Relaxed crystal structures

Mn2P2O7 (C2/m), relaxed in r2SCAN+U+rVV10:
{"group": "C2/m", "cell": {"a": 6.627, "b": 8.563, "c": 4.532, "beta": 102.5}, "sites": [["Mn", "4g", 0, 0.3078, 0], ["P", "4i", 0.2176, 0, 0.4094], ["O", "2c", 0, 0, 0.5], ["O", "4i", 0.3739, 0, 0.7092], ["O", "8j", 0.2272, 0.1479, 0.2259]]}
